Relaxed crystal structures

Zn3GeO2N2 (Pmc21), relaxed in HSE06:
{"group": "Pmc2_1", "cell": {"a": 3.153, "b": 11.321, "c": 5.206}, "sites": [["Ge", "2a", 0, 0.0788, 0.5], ["Zn", "2b", 0.5, 0.1632, 0.0012], ["Zn", "2b", 0.5, 0.3281, 0.509], ["Zn", "2a", 0, 0.4176, 0.0116], ["N", "2a", 0, 0.0712, 0.8569], ["N", "2b", 0.5, 0.1571, 0.3942], ["O", "2b", 0.5, 0.3297, 0.8912], ["O", "2a", 0, 0.4174, 0.3922]]}

InGa3O3N2 (P63/mmc), relaxed in HSE06:
{"group": "P6_3/mmc", "cell": {"a": 3.284, "c": 22.196}, "sites": [["In", "2a", 0, 0, 0], ["Ga", "4f", "1/3", "2/3", 0.1371], ["Ga", "2b", 0, 0, 0.25], ["O", "4f", "1/3", "2/3", 0.0483], ["O", "2c", "1/3", "2/3", 0.25], ["N", "4e", 0, 0, 0.1571]]}

InGa5O3N4 (P63/mmc), relaxed in HSE06:
{"group": "P6_3/mmc", "cell": {"a": 3.257, "c": 32.483}, "sites": [["In", "2a", 0, 0, 0], ["Ga", "4f", "1/3", "2/3", 0.0941], ["Ga", "4e", 0, 0, 0.1715], ["Ga", "2c", "1/3", "2/3", 0.25], ["O", "4f", "1/3", "2/3", 0.0334], ["O", "2b", 0, 0, 0.25], ["N", "4e", 0, 0, 0.1081], ["N", "4f", "1/3", "2/3", 0.1862]]}

InGa2O3N (R3m), relaxed in HSE06:
{"group": "R3m", "cell": {"a": 3.29, "c": 25.752}, "sites": [["In", "3a", 0, 0, 0], ["Ga", "3a", 0, 0, 0.7849], ["Ga", "3a", 0, 0, 0.2155], ["O", "3a", 0, 0, 0.7098], ["O", "3a", 0, 0, 0.8858], ["O", "3a", 0, 0, 0.2937], ["N", "3a", 0, 0, 0.137]]}

InGe3O3N3 (P-31m), relaxed in HSE06:
{"group": "P-31m", "cell": {"a": 5.358, "c": 10.195}, "sites": [["In", "2c", "1/3", "2/3", 0], ["O", "6k", 0.3499, 0, 0.1206], ["Ge", "6k", 0.3337, 0, 0.2937], ["N", "6k", 0.6683, 0, 0.3461]]}

InGeO2N (C2/m), relaxed in HSE06:
{"group": "C2/m", "cell": {"a": 13.034, "b": 3.163, "c": 5.949, "beta": 101.37}, "sites": [["Ge", "4i", 0.0907, 0, 0.7949], ["In", "4i", 0.3537, 0, 0.6889], ["O", "4i", 0.1647, 0, 0.0821], ["O", "4i", 0.1762, 0, 0.5835], ["N", "4i", 0.4794, 0, 0.2471]]}

In3Ga5O9N2 (P3m1), relaxed in HSE06:
{"group": "P3m1", "cell": {"a": 3.297, "c": 23.2}, "sites": [["In", "1a", 0, 0, 0], ["In", "1b", "1/3", "2/3", 0.3692], ["In", "1b", "1/3", "2/3", 0.6303], ["Ga", "1b", "1/3", "2/3", 0.131], ["Ga", "1a", 0, 0, 0.2386], ["Ga", "1c", "2/3", "1/3", 0.4999], ["Ga", "1a", 0, 0, 0.7618], ["Ga", "1c", "2/3", "1/3", 0.8694], ["O", "1b", "1/3", "2/3", 0.0474], ["O", "1b", "1/3", "2/3", 0.2419], ["O", "1a", 0, 0, 0.3248], ["O", "1c", "2/3", "1/3", 0.4163], ["O", "1b", "1/3", "2/3", 0.5023], ["O", "1c", "2/3", "1/3", 0.5861], ["O", "1a", 0, 0, 0.678], ["O", "1a", 0, 0, 0.8728], ["O", "1c", "2/3", "1/3", 0.9557], ["N", "1a", 0, 0, 0.1513], ["N", "1c", "2/3", "1/3", 0.7822]]}

InGa2O3N (C2/m), relaxed in HSE06:
{"group": "C2/m", "cell": {"a": 17.591, "b": 3.273, "c": 5.653, "beta": 95.84}, "sites": [["In", "4i", 0.743, 0, 0.7538], ["Ga", "4i", 0.9333, 0, 0.1399], ["Ga", "4i", 0.4164, 0, 0.6481], ["O", "4i", 0.8152, 0, 0.0944], ["O", "4i", 0.3077, 0, 0.6114], ["O", "4i", 0.4283, 0, 0.317], ["N", "4i", 0.9479, 0, 0.8016]]}

InGa2O3N (Ima2), relaxed in HSE06:
{"group": "Ima2", "cell": {"a": 6.097, "b": 8.524, "c": 6.116}, "sites": [["Ga", "4a", 0, 0, 0.459], ["Ga", "4b", 0.25, 0.1215, 0], ["In", "4b", 0.25, 0.7453, 0.2379], ["O", "8c", 0.004, 0.2598, -0.0099], ["O", "4b", 0.25, 0.0036, 0.7259], ["N", "4b", 0.25, -0.0049, 0.2595]]}

InGa2O3N (Cc), relaxed in HSE06:
{"group": "Ia", "cell": {"a": 6.096, "b": 8.947, "c": 6.179, "beta": 99.23}, "sites": [["Ga", "4a", 0.017, 0.0543, 0.459], ["Ga", "4a", 0.1876, 0.1013, 0.0139], ["In", "4a", 0.1506, 0.7414, 0.2638], ["O", "4a", -0.0512, 0.2409, 1.0116], ["O", "4a", 0.917, 0.768, 0.9844], ["O", "4a", 0.1346, -0.0052, 0.7471], ["N", "4a", 0.2257, 0.9847, 0.2836]]}
